Relaxed point defects in ThIr3B2 (P6/mmm)

Each is one defect in a periodic cell, named by the atoms that it adds and removes. Nearby atoms may have rearranged, and its site needn't be the most stable one. Unless it was free, the lattice is the bulk crystal's, which may come from another functional.

One interstitial H atom (B4HIr6Th2), relaxed in r2SCAN with the lattice free:
13
Lattice="-2.7335 -4.7823 0 -5.467 0 0 0 0 -6.5227" pbc="T T T"
Ir -5.477 -4.632 -4.889
H -2.743 -3.332 -4.889
Ir -4.129 -2.245 -4.889
Ir -1.357 -2.245 -4.889
B -5.477 -3.123 -3.242
B -2.743 -1.466 -3.238
Th -5.477 -0.024 -3.178
Ir -5.477 -4.767 -1.628
Ir -4.106 -2.382 -1.628
Ir -1.38 -2.382 -1.628
Th -5.477 -0.024 -0.078
B -5.477 -3.123 -0.014
B -2.743 -1.466 -0.018
